Relaxed structures: amorphous Ca40B30Si30 oxide

A learned potential made each cell by melting and quenching, and DFT then relaxed it at 0 K.

A cell of the glass, with its volume free (B12Ca16O58Si12), relaxed in r2SCAN+rVV10:
98
Lattice="10.9244 0 0 0 10.9244 0 0 0 10.9244" pbc="T T T"
O 5.768 10.278 0.317
Si 3.371 6.011 0.504
Ca 6.778 4.84 0.744
Si 10.176 3.728 0.764
O 4.206 7.378 0.82
Ca 3.828 0.119 1.005
O 4.196 4.699 1.024
O 8.066 0.4 1.167
O 5.864 2.795 1.3
O 10.75 5.223 1.319
O 1.978 6.1 1.294
O 0.125 10.678 1.44
O 8.775 8.067 1.525
O 6.29 7.225 1.631
B 1.089 5.283 1.949
O 2.304 9.763 1.92
O 3.316 2.244 1.954
B 4.954 7.269 2.017
O 10.055 2.886 2.134
Si 4.512 3.326 2.052
B 0.977 9.828 2.059
Si 7.745 7.242 2.415
Ca 7.828 2.095 2.504
O 8.114 5.69 2.555
Ca 9.151 10.034 2.677
Ca 1.23 1.983 2.868
O 1.321 4.629 3.096
O 0.379 8.975 3.079
O 4.408 7.114 3.201
O 4.706 10.237 3.244
O 4.835 3.944 3.503
B 5.426 0.251 3.644
Ca 9.728 4.67 3.762
O 7.436 8.142 3.758
Ca 3.02 8.859 3.851
O 6.139 1.216 4.001
O 9.024 0.761 4.264
Ca 3.284 5.415 4.305
B 0.358 9.339 4.44
O 8.153 3.208 4.537
O 1.938 1.979 5.013
O 10.063 8.983 5.016
O 1.343 10.047 4.976
O 2.168 7.224 5.101
Si 7.372 7.835 5.335
Si 8.791 1.92 5.374
Ca 5.97 3 5.379
O 8.279 6.506 5.578
B 2.119 3.064 5.747
O 3.463 3.598 5.95
O 5.888 7.642 5.941
O 10.275 2.349 5.993
O 10.003 4.75 6.07
O 8.029 9.082 6.143
B 9.397 9.477 6.128
O 1.202 3.836 6.39
B 2.078 7.179 6.424
O 7.757 1.684 6.621
Ca 0.813 0.445 6.729
B 10.727 3.586 6.651
Si 9.007 5.75 6.821
O 3.006 6.375 7.125
O 9.803 10.242 7.123
O 1.122 7.859 7.164
B 3.936 3.428 7.273
B 5.743 7.732 7.352
O 5.01 2.672 7.452
O 7.85 4.99 7.686
O 9.72 6.786 7.818
Ca 7.447 10.615 7.828
O 5.68 6.48 8.002
O 5.78 8.875 8.014
O 10.427 3.567 8.097
O 3.302 4.058 8.339
Si 0.287 7.197 8.39
Si 2.642 5.536 8.474
O 1.539 1.955 8.582
O 1.054 5.77 8.727
Ca 8.157 2.803 8.783
Si 6.76 5.573 8.807
O 1.484 10.565 8.889
B 2.147 0.758 9.21
Si 0.141 2.523 9.194
O 9.922 1.422 9.398
O 6.227 4.249 9.512
O 6.873 1.19 9.679
O 10.909 8.008 9.716
Ca 4.936 2.436 9.758
O 3.328 6.083 9.833
O 7.986 9.776 9.906
O 3.247 0.969 9.954
O 7.42 6.483 9.969
Ca 10.393 10.227 10.032
Ca 6.064 8.331 10.234
O 0.433 3.234 10.661
Si 7.195 0.005 10.788
Ca 9.506 6.702 10.841
O 8.813 4.061 10.918

A cell of the glass, with its volume free (B12Ca16O58Si12), relaxed in r2SCAN+rVV10:
98
Lattice="10.8545 0 0 0 10.8545 0 0 0 10.8545" pbc="T T T"
Ca 0.696 2.319 0.045
O 6.239 2.904 0.402
O 6.335 7.848 0.611
O 2.483 6.674 0.728
O 1.895 0.16 0.798
Ca 4.277 0.556 0.801
B 9.247 3.662 0.812
B 9.588 10.83 0.768
O 2.53 3.555 0.963
O 8.363 0.296 1.216
O 8.18 4.351 1.358
O 10.395 9.876 1.427
O 5.753 5.321 1.535
O 10.125 3.034 1.716
Si 6.638 3.917 1.667
Ca 0.187 7.026 1.831
Si 6.085 6.894 1.865
Si 1.057 10.245 1.947
B 2.659 2.762 2.099
O 5.094 10.007 2.295
O 3.797 2.121 2.433
O 1.603 8.794 2.445
O 0.724 5.064 2.713
Ca 3.03 5.548 2.704
O 4.734 7.371 2.66
O 1.53 2.663 2.945
O 7.302 7.058 2.886
Si 0.18 3.589 2.98
O 6.479 3.312 3.139
Ca 7.286 10.488 3.119
O 0.891 0.26 3.305
Si 4.68 8.877 3.336
O 9.769 6.831 3.606
B 1.98 8.389 3.839
O 1.945 7.017 4.018
Si 8.376 7.427 4.061
O 3.298 8.972 4.134
O 10.135 3.556 4.337
O 8.47 8.989 4.423
Ca 4.643 2.45 4.534
O 5.799 9.04 4.542
O 3.352 4.35 4.673
Si 1.173 10.727 4.842
O 6 0.543 4.903
Ca 7.735 4.091 4.856
O 1.125 9.074 4.917
Ca 0.307 5.767 4.985
O 2.615 0.514 5.325
B 5.548 10.209 5.298
O 7.851 6.462 5.356
B 3.456 5.361 5.548
O 4.455 6.234 5.721
O 0.007 0.331 5.827
Ca 9.819 9.232 6.22
Ca 10.251 2.346 6.268
O 2.251 5.675 6.394
Ca 3.053 7.909 6.378
O 4.679 9.973 6.368
O 6.033 3.669 6.504
B 8.593 6.435 6.595
O 9.854 6.943 6.612
Si 3.354 0.009 6.712
O 8.178 2.709 6.724
O 0.279 4.146 7.072
B 6.961 3 7.235
O 3.864 1.424 7.324
Si 1.64 4.776 7.629
O 7.993 5.819 7.632
Ca 5.715 5.878 7.551
O 2.43 9.904 7.582
O 2.935 3.795 7.983
O 8.721 10.198 8.04
Si 3.163 2.272 8.506
O 3.717 6.955 8.458
O 6.73 2.627 8.634
Ca 9.812 5.293 8.909
O 1.793 1.672 9.036
O 1.279 5.483 9.012
O 5.606 8.208 9.037
O 10.286 8.717 9.01
B 8.968 9.258 8.951
B 4.273 7.871 9.253
Ca 1.139 10.389 9.386
O 5.345 4.772 9.507
O 4.286 2.344 9.711
Si 5.68 3.253 9.738
Ca 7.888 0.883 9.796
O 8.075 8.824 9.894
B 10.795 7.851 10.008
Ca 3.171 5.069 10.162
Si 6.476 8.926 10.245
O 3.583 8.434 10.341
O 9.531 3.545 10.364
O 1.232 8.315 10.373
O 6.047 10.453 10.418
O 10.101 0.534 10.459
O 10.166 6.848 10.567
B 2.444 7.759 10.814

A cell of the glass, with its volume free (B12Ca16O58Si12), relaxed in r2SCAN+rVV10:
98
Lattice="10.7854 0 0 0 10.7854 0 0 0 10.7854" pbc="T T T"
Ca 0.93 6.609 0.017
O 10.659 0.464 0.249
O 9.381 6.049 0.203
Ca 1.295 2.918 0.256
O 4.381 10.363 0.25
B 3.145 0.206 0.37
O 2.1 4.83 0.694
O 9.888 3.484 0.772
O 6.555 9.731 0.847
O 3.9 6.656 1.233
O 8.543 8.496 1.229
B 5.433 10.508 1.166
O 2.273 10.506 1.389
Si 0.797 0.432 1.612
O 4.589 4.184 1.555
B 7.733 9.511 1.553
Ca 6.177 2.633 1.694
Si 3.315 5.145 1.67
O 6.17 6.886 2.007
B 4.884 7.322 2.083
O 5.368 0.582 2.193
O 0.932 1.896 2.198
O 1.047 7.138 2.179
Ca 8.637 6.497 2.478
O 0.065 10.167 2.615
O 8.082 10.394 2.589
O 7.729 4.282 2.961
O 4.404 8.228 2.956
Ca 9.945 3.137 3.101
Ca 2.248 8.853 3.084
O 2.651 5.207 3.214
Si 1.183 6.101 3.408
Si 9.466 10.482 3.455
O 10.67 5.192 3.569
O 5.774 2.838 4
O 9.511 1.093 4.21
Si 6.786 4.063 4.257
Ca 5.426 0.712 4.469
O 1.585 7.132 4.631
O 8.073 7.338 4.61
O 9.549 9.259 4.557
Ca 5.696 7.454 4.655
Ca 3.817 3.941 4.88
O 5.898 5.233 4.931
O 2.896 10.221 4.937
B 8.591 8.441 5.146
O 3.313 1.76 5.172
B 2.409 0.768 5.366
O 7.864 3.664 5.491
O 5.396 9.568 5.59
B 2.225 7.064 5.908
O 3.522 7.804 5.917
Si 3.862 9.415 6.045
O 1.283 0.803 6.1
O 2.59 5.651 6.257
Ca 9.857 0.18 6.396
O 7.361 1.097 6.381
O 8.202 8.982 6.377
Ca 8.116 5.745 6.595
Si 7.942 2.53 6.663
O 9.577 2.542 6.939
O 10.042 6.589 6.868
O 6.464 7.38 6.956
O 1.403 7.726 6.966
B 7.2 8.556 7.239
O 0.907 3.993 7.341
B 0.125 7.398 7.404
O 3.602 9.926 7.546
Si 2.21 4.927 7.671
O 3.338 3.737 7.827
O 7.363 3.246 8.014
Ca 2.613 1.087 8.052
O 4.797 1.935 8.057
Si 10.484 3.27 8.066
B 6.223 6.843 8.307
B 4.477 3.179 8.388
Ca 6.461 0.368 8.543
O 7.089 9.053 8.463
Ca 3.217 7.925 8.581
O 10.547 8.134 8.614
O 0.592 10.371 8.656
O 8.938 0.491 8.847
O 7.336 6.265 8.83
O 2.03 5.899 8.895
O 5.05 6.876 8.916
O 0.337 2.074 9.005
O 9.69 4.282 9.033
B 0.719 9.055 9.121
O 5.249 3.939 9.285
Si 10.373 0.636 9.457
Si 6.712 3.184 9.505
Ca 8.518 7.938 9.856
O 1.625 8.673 9.994
O 6.601 1.818 10.288
O 2.712 1.198 10.368
O 7.504 4.192 10.553
Si 9.148 4.507 10.592
Ca 5.708 5.766 10.781

A cell of the glass, with its volume free (B12Ca16O58Si12), relaxed in r2SCAN+rVV10:
98
Lattice="10.8836 0 0 0 10.8836 0 0 0 10.8836" pbc="T T T"
O 2.646 7.856 0.098
O 2.78 2.612 0.166
O 10.624 5.883 0.204
Ca 4.691 6.606 0.155
Si 3.222 9.253 0.616
O 10.844 0.956 0.886
Ca 1.713 4.574 0.865
O 4.836 8.85 0.917
O 4.461 4.39 1.083
Ca 6.403 0.993 1.423
O 10.714 8.432 1.812
Ca 2.176 1.191 1.858
O 8.399 1.865 1.879
Si 9.71 1.005 2.118
O 2.611 9.629 2.156
O 9.271 10.327 2.322
O 1.402 3.207 2.446
B 4.915 4.037 2.407
O 6.165 7.289 2.403
Si 5.469 8.767 2.434
Ca 10.192 6.27 2.531
O 1.649 6.038 2.639
B 10.158 9.29 2.64
O 5.735 3.028 2.651
O 6.284 10.056 2.794
B 7.317 6.936 3.116
O 8.407 7.657 3.148
O 4.368 4.897 3.341
B 2.984 9.05 3.33
O 10.56 1.527 3.393
O 9.984 4.149 3.488
O 4.228 8.523 3.493
Si 0.291 3.07 3.576
Ca 7.851 3.203 3.641
O 7.216 5.731 3.864
B 1.778 6.27 3.921
O 10.439 9.333 4.024
O 2.659 1.308 4.197
O 2.186 9.074 4.423
Ca 7.867 9.866 4.428
B 4.101 5.569 4.464
O 0.659 6.93 4.603
O 2.852 6.045 4.766
Si 0.704 8.568 4.836
O 7.872 1.309 4.963
O 1.058 2.972 5.048
B 2.058 1.947 5.24
Si 6.715 5.715 5.425
O 5.075 5.884 5.416
Ca 3.932 0.174 5.699
O 5.866 9.861 5.813
O 7.137 4.234 5.917
O 8.694 8.709 6.136
Si 8.485 1.265 6.435
O 9.487 4.534 6.426
O 7.188 6.876 6.409
O 0.603 8.853 6.409
O 10.031 0.93 6.577
O 2.332 1.67 6.559
B 8.35 3.907 6.585
B 8.293 7.691 6.895
Ca 10.857 6.231 7.089
Ca 4.61 7.688 7.088
O 3.147 9.536 7.207
O 8.223 2.686 7.274
Ca 0.313 2.771 7.281
Si 6.161 10.325 7.341
O 7.694 0.174 7.437
O 2.086 7.114 7.62
Si 1.835 8.681 7.598
O 5.17 0.669 7.773
Ca 9.936 9.914 7.773
O 8.921 7.385 8.078
O 6.121 9.009 8.269
Ca 2.765 0.559 8.74
O 0.185 4.73 8.698
O 4.869 6.273 8.761
O 1.065 9.391 8.814
Ca 6.808 1.911 9.012
O 6.412 4.456 9.016
B 5.108 4.987 8.961
O 0.707 1.497 9.15
O 4.098 4.151 9.426
O 8.587 4.631 9.736
B 7.344 5.193 9.806
Ca 7.491 8.332 9.819
O 9.06 1.219 9.904
Si 10.18 4.727 10.026
O 9.336 9.684 10.015
B 8.555 10.788 10.208
Si 10.575 1.74 10.334
O 7.243 10.729 10.506
O 6.972 6.232 10.574
Ca 0.344 8.157 10.558
O 5.434 2.179 10.703
Si 4.225 3.191 10.763
O 10.526 3.309 10.809
O 3.069 10.655 10.808

A cell of the glass, with its volume free (B12Ca16O58Si12), relaxed in r2SCAN+rVV10:
98
Lattice="10.8756 0 0 0 10.8756 0 0 0 10.8756" pbc="T T T"
Si 1.075 6.104 0.05
O 2.434 7.039 0.244
O 10.734 7.203 0.33
O 4.233 8.915 0.292
O 9.813 2.424 0.538
Si 2.585 8.682 0.501
Ca 1.125 2.854 0.879
O 8.578 8.53 0.92
B 8.456 2.169 1.046
O 4.913 5.639 1.079
O 1.1 5.097 1.333
O 8.155 0.831 1.627
O 8.078 3.191 2.022
O 2.589 8.841 2.115
Ca 6.753 4.94 2.162
O 8.581 6.267 2.335
Si 8.304 7.841 2.402
Ca 3.462 6.57 2.54
Ca 4.801 9.8 2.527
B 7.468 0.956 2.842
O 6.787 8.305 2.791
O 1.538 1.884 2.891
O 6.24 0.556 3.104
Ca 10.641 5.506 3.091
B 8.709 2.903 3.248
B 2.658 1.646 3.535
O 9.446 8.362 3.505
O 9.768 3.534 3.701
O 8.197 1.723 3.82
O 6.029 6.249 3.756
O 3.597 2.636 3.89
O 3.026 0.342 4.008
B 6.055 7.672 3.972
O 10.713 10.335 4.03
O 4.185 4.909 4.138
O 1.648 6.749 4.092
O 4.72 8.176 4.068
Ca 1.643 9.033 4.074
B 9.592 9.646 4.111
B 3.254 3.912 4.284
Ca 10.678 1.676 4.733
O 6.513 4.1 4.655
O 2.008 4.237 4.722
B 5.514 5.255 4.651
O 8.524 10.076 4.861
Ca 6.076 1.705 5.22
O 6.93 7.91 5.189
Si 1.591 5.751 5.401
Si 3.046 0.273 5.698
O 0.009 5.549 5.723
Si 7.375 9.365 5.772
Ca 9.15 6.917 5.984
O 2.835 9.581 6.028
O 6.177 10.337 5.988
O 1.61 1.051 6.1
O 5.538 5.617 6.083
O 4.214 1.124 6.32
Si 6.761 4.484 6.319
Ca 4.301 7.678 6.361
O 9.331 2.173 6.482
O 2.572 6.15 6.604
O 8.153 5.132 6.775
O 6.319 3.165 7.085
O 8.191 8.855 7.132
O 10.753 8.328 7.2
B 1.713 1.781 7.328
O 1.341 3.05 7.379
Ca 10.202 4.119 7.574
O 9.973 10.803 7.748
Si 9.032 1.308 7.784
Si 9.624 9.229 7.849
Ca 5.396 0.014 7.99
Ca 1.857 9.474 8.21
O 7.565 0.868 8.273
O 2.282 1.01 8.351
Ca 2.672 4.576 8.435
O 4.169 8.843 8.442
O 9.707 2.184 9.012
Ca 6.05 2.889 9.254
O 4.388 1.409 9.434
B 3.075 1.72 9.38
O 4.673 4.698 9.38
O 0.954 5.44 9.491
O 9.444 8.963 9.476
O 5.636 7.124 9.811
Si 5.085 8.643 9.78
O 6.273 9.7 9.785
O 9.103 4.263 9.852
O 8.551 6.559 9.878
O 2.458 2.691 10.062
B 9.138 2.811 10.147
B 8.211 5.251 10.107
Si 5.382 5.658 10.426
O 1.708 9.534 10.392
Ca 8.031 10.718 10.39
O 7.797 2.281 10.62
O 6.94 4.95 10.555
Si 9.371 7.756 10.578

A cell of the glass, with its volume free (B12Ca16O58Si12), relaxed in r2SCAN+rVV10:
98
Lattice="10.7971 0 0 0 10.7971 0 0 0 10.7971" pbc="T T T"
O 1.335 5.071 0.009
O 10.429 9.323 0.056
O 7.579 8.016 0.155
B 7.025 0.378 0.36
O 3.773 10.795 0.381
O 6.2 1.443 0.535
Ca 1.418 10.742 0.591
Ca 7.204 3.404 0.721
Ca 10.082 4.911 0.894
O 7.794 5.58 1.166
O 3.19 3.668 1.251
O 10.47 7.037 1.332
O 6.647 10.16 1.319
Si 10.226 8.593 1.466
Si 7.349 8.741 1.572
O 9.321 2.946 1.84
O 0.699 1.322 2.205
O 8.811 9.057 2.224
Ca 4.961 0.593 2.315
O 0.467 9.305 2.53
Si 2.459 3.979 2.645
O 6.513 7.818 2.599
Si 10.585 2.542 2.74
O 0.845 3.878 2.67
O 6.272 3.646 2.786
O 2.885 5.416 3.326
O 3.241 10.304 3.346
Ca 7.512 5.583 3.517
O 3.151 2.787 3.612
B 3.343 9.06 3.839
Ca 9.134 0.062 3.912
O 6.764 1.313 4.004
O 2.227 8.257 4.121
Si 0.698 8.794 4.075
Si 6.468 2.924 4.186
Si 6.109 8.302 4.152
O 4.509 8.422 4.157
O 6.738 9.8 4.218
Ca 1.737 0.941 4.306
O 10.28 2.147 4.302
O 9.561 5.388 4.434
O 10.464 7.589 4.371
B 10.556 6.234 4.618
B 3.764 3.308 4.764
Si 2.538 5.678 4.907
O 0.325 10.068 4.985
B 6.644 0.211 5.074
O 5.028 3.028 5.057
O 6.678 7.139 5.07
O 7.447 3.731 5.152
O 0.967 5.775 5.181
O 2.972 4.157 5.507
O 7.915 0.161 5.833
O 5.441 0.338 5.786
O 3.472 6.564 5.877
Ca 9.569 3.659 6.038
O 2.789 0.537 6.261
B 3.389 7.645 6.74
Si 4.275 0.736 6.843
B 8.538 0.716 6.949
O 2.194 8.322 6.908
O 8.306 2.003 7.331
Ca 6.43 3.324 7.345
Ca 6.642 6.648 7.29
Ca 0.935 10.352 7.337
O 4.511 7.982 7.429
O 4.443 2.178 7.545
O 8.334 4.898 7.641
O 9.481 10.788 7.631
B 1.238 7.561 7.689
Ca 2.933 4.486 7.766
O 0.821 2.966 7.881
O 5.151 5.082 7.875
O 1.599 6.335 8.088
O 4.582 10.535 8.147
O 0.205 8.297 8.175
O 6.778 8.777 8.217
Si 5.234 9.065 8.488
B 1.387 2.307 8.897
B 8.728 4.939 8.929
Ca 8.887 9.1 9.098
O 1.015 1.063 9.347
Ca 9.515 1.725 9.261
B 5.278 4.922 9.316
O 2.489 2.941 9.639
O 8.753 6.26 9.558
O 5.808 3.647 9.7
Ca 4.571 1.693 9.759
O 9.003 3.904 9.778
O 6.144 6.073 9.818
O 3.854 5.133 9.898
O 4.811 8.917 10.042
Ca 1.084 7.257 10.214
O 8.039 0.255 10.302
Si 2.692 4.291 10.609
Si 7.481 6.41 10.625
O 2.519 8.844 10.701
B 3.689 9.503 10.657
